Relaxed structures from a DFT study of anatase TiO2 with 6 Sn for Ti in 8 formula units; one quasi-random cell, stress-free

They can include metastable forms, forms that only their symmetry keeps from distorting, and reference structures, such as a clean host or a free molecule. Many lattices were held, and may come from another functional. Learned potentials proposed many of the starting structures, and made any amorphous part.

A crystal, started in the anatase structure (Sn3TiO8), relaxed in PBEsol with the lattice free:
{"group": "C2/m", "cell": {"a": 7.89, "b": 7.852, "c": 10.215, "beta": 90.17}, "sites": [["O", "4i", 0.1186, 0.5, 0.5743], ["O", "4i", 0.1253, 0.5, 0.183], ["O", "4i", 0.1271, 0, 0.1772], ["O", "4i", 0.1337, 0, 0.5787], ["O", "8j", 0.1221, 0.2587, 0.3337], ["O", "8j", 0.1247, 0.2506, 0.9227], ["Sn", "4i", 0.1237, 0, 0.3785], ["Sn", "8j", 0.1256, 0.2525, 0.1281], ["Ti", "4i", 0.1187, 0.5, 0.3803]]}

A crystal, started in the anatase structure (Sn3TiO8), relaxed in r2SCAN+rVV10 with the lattice free:
{"group": "C2/m", "cell": {"a": 7.87, "b": 7.839, "c": 10.133, "beta": 90.15}, "sites": [["O", "4i", 0.1189, 0.5, 0.5758], ["O", "4i", 0.1246, 0.5, 0.1808], ["O", "4i", 0.1272, 0, 0.1756], ["O", "4i", 0.1328, 0, 0.5801], ["O", "8j", 0.1228, 0.2578, 0.3347], ["O", "8j", 0.1247, 0.2501, 0.9214], ["Sn", "4i", 0.1242, 0, 0.3784], ["Sn", "8j", 0.1255, 0.2522, 0.128], ["Ti", "4i", 0.1195, 0.5, 0.3798]]}

A crystal, started in the anatase structure (Sn3TiO8), relaxed in LDA with the lattice free:
{"group": "C2/m", "cell": {"a": 7.819, "b": 7.782, "c": 10.149, "beta": 90.21}, "sites": [["O", "4i", 0.1188, 0.5, 0.5744], ["O", "4i", 0.1258, 0.5, 0.1831], ["O", "4i", 0.1271, 0, 0.1771], ["O", "4i", 0.1337, 0, 0.579], ["O", "8j", 0.122, 0.2586, 0.3339], ["O", "8j", 0.1246, 0.2508, 0.9226], ["Sn", "4i", 0.1237, 0, 0.3786], ["Sn", "8j", 0.1257, 0.2525, 0.1281], ["Ti", "4i", 0.119, 0.5, 0.3804]]}
